Relaxed crystal structures

YPtAs (F-43m), relaxed in r2SCAN:
{"group": "F-43m", "cell": {"a": 6.386}, "sites": [["Y", "4a", 0, 0, 0], ["As", "4b", 0.5, 0.5, 0.5], ["Pt", "4c", 0.25, 0.25, 0.25]]}

LuPtAs (P63/mmc), relaxed in r2SCAN:
{"group": "P6_3/mmc", "cell": {"a": 4.237, "c": 7.505}, "sites": [["Lu", "2a", 0, 0, 0], ["Pt", "2c", "1/3", "2/3", 0.25], ["As", "2d", "1/3", "2/3", 0.75]]}

LuPtGe (Pnma), relaxed in r2SCAN:
{"group": "Pnma", "cell": {"a": 6.855, "b": 4.298, "c": 7.536}, "sites": [["Lu", "4c", -0.0024, 0.25, 0.7038], ["Pt", "4c", 0.2055, 0.25, 0.0828], ["Ge", "4c", 0.3088, 0.25, 0.4087]]}
